Relaxed crystal structures

Bi4SnS7 (P-3m1), relaxed in r2SCAN+rVV10:
{"group": "P-3m1", "cell": {"a": 4.027, "c": 22.081}, "sites": [["Bi", "2d", "1/3", "2/3", 0.1618], ["Bi", "2d", "1/3", "2/3", 0.4158], ["Sn", "1a", 0, 0, 0], ["S", "1b", 0, 0, 0.5], ["S", "2c", 0, 0, 0.226], ["S", "2d", "1/3", "2/3", 0.6488], ["S", "2d", "1/3", "2/3", 0.9234]]}

Bi4SnTe7 (P-3m1), relaxed in rev-vdW-DF2:
{"group": "P-3m1", "cell": {"a": 4.439, "c": 24.192}, "sites": [["Bi", "2d", "1/3", "2/3", 0.1622], ["Bi", "2d", "1/3", "2/3", 0.4159], ["Sn", "1a", 0, 0, 0], ["Te", "1b", 0, 0, 0.5], ["Te", "2c", 0, 0, 0.2333], ["Te", "2d", "1/3", "2/3", 0.6556], ["Te", "2d", "1/3", "2/3", 0.9227]]}

SnI (R-3m), relaxed in r2SCAN+rVV10:
{"group": "R-3m", "cell": {"a": 4.724, "c": 55.545}, "sites": [["Sn", "6c", 0, 0, 0.6737], ["Sn", "6c", 0, 0, 0.1596], ["I", "6c", 0, 0, 0.7226], ["I", "6c", 0, 0, 0.1108]]}

CaBi2SnI4 (P-3m1), relaxed in r2SCAN+rVV10:
{"group": "P-3m1", "cell": {"a": 4.422, "c": 37.699}, "sites": [["Bi", "2d", "1/3", "2/3", 0.022], ["I", "2c", 0, 0, 0.1039], ["Sn", "2d", "1/3", "2/3", 0.8457], ["I", "2d", "1/3", "2/3", 0.2043], ["I", "2d", "1/3", "2/3", 0.7049], ["Ca", "2d", "1/3", "2/3", 0.3426], ["I", "2c", 0, 0, 0.3903], ["Bi", "2d", "1/3", "2/3", 0.522]]}

PbSnF2 (P63/mmc), relaxed in r2SCAN+rVV10:
{"group": "P6_3/mmc", "cell": {"a": 5.091, "c": 8.944}, "sites": [["Sn", "2c", "1/3", "2/3", 0.25], ["Pb", "2d", "1/3", "2/3", 0.75], ["F", "4f", "1/3", "2/3", 0.4887]]}

PbSnCl2 (R-3m), relaxed in r2SCAN+rVV10:
{"group": "R-3m", "cell": {"a": 5.014, "c": 46.161}, "sites": [["Sn", "6c", 0, 0, 0.673], ["Pb", "6c", 0, 0, 0.1606], ["Cl", "6c", 0, 0, 0.7241], ["Cl", "6c", 0, 0, 0.1075]]}

PbSnI2 (R-3m), relaxed in r2SCAN+rVV10:
{"group": "R-3m", "cell": {"a": 4.895, "c": 55.544}, "sites": [["Sn", "6c", 0, 0, 0.6729], ["Pb", "6c", 0, 0, 0.1594], ["I", "6c", 0, 0, 0.7219], ["I", "6c", 0, 0, 0.1091]]}

Bi4SnSe7 (P-3m1), relaxed in r2SCAN+rVV10:
{"group": "P-3m1", "cell": {"a": 4.157, "c": 23.005}, "sites": [["Bi", "2d", "1/3", "2/3", 0.1612], ["Bi", "2d", "1/3", "2/3", 0.4162], ["Sn", "1a", 0, 0, 0], ["Se", "1b", 0, 0, 0.5], ["Se", "2c", 0, 0, 0.2281], ["Se", "2d", "1/3", "2/3", 0.651], ["Se", "2d", "1/3", "2/3", 0.9236]]}

Ir3Sn7 (Im-3m), relaxed in r2SCAN+rVV10:
{"group": "Im-3m", "cell": {"a": 9.392}, "sites": [["Ir", "12e", 0.3422, 0, 0], ["Sn", "12d", 0.25, 0, 0.5], ["Sn", "16f", 0.1649, 0.1649, 0.1649]]}

PbSnBr2 (R-3m), relaxed in r2SCAN+rVV10:
{"group": "R-3m", "cell": {"a": 4.953, "c": 50.264}, "sites": [["Sn", "6c", 0, 0, 0.673], ["Pb", "6c", 0, 0, 0.1599], ["Br", "6c", 0, 0, 0.7229], ["Br", "6c", 0, 0, 0.1083]]}
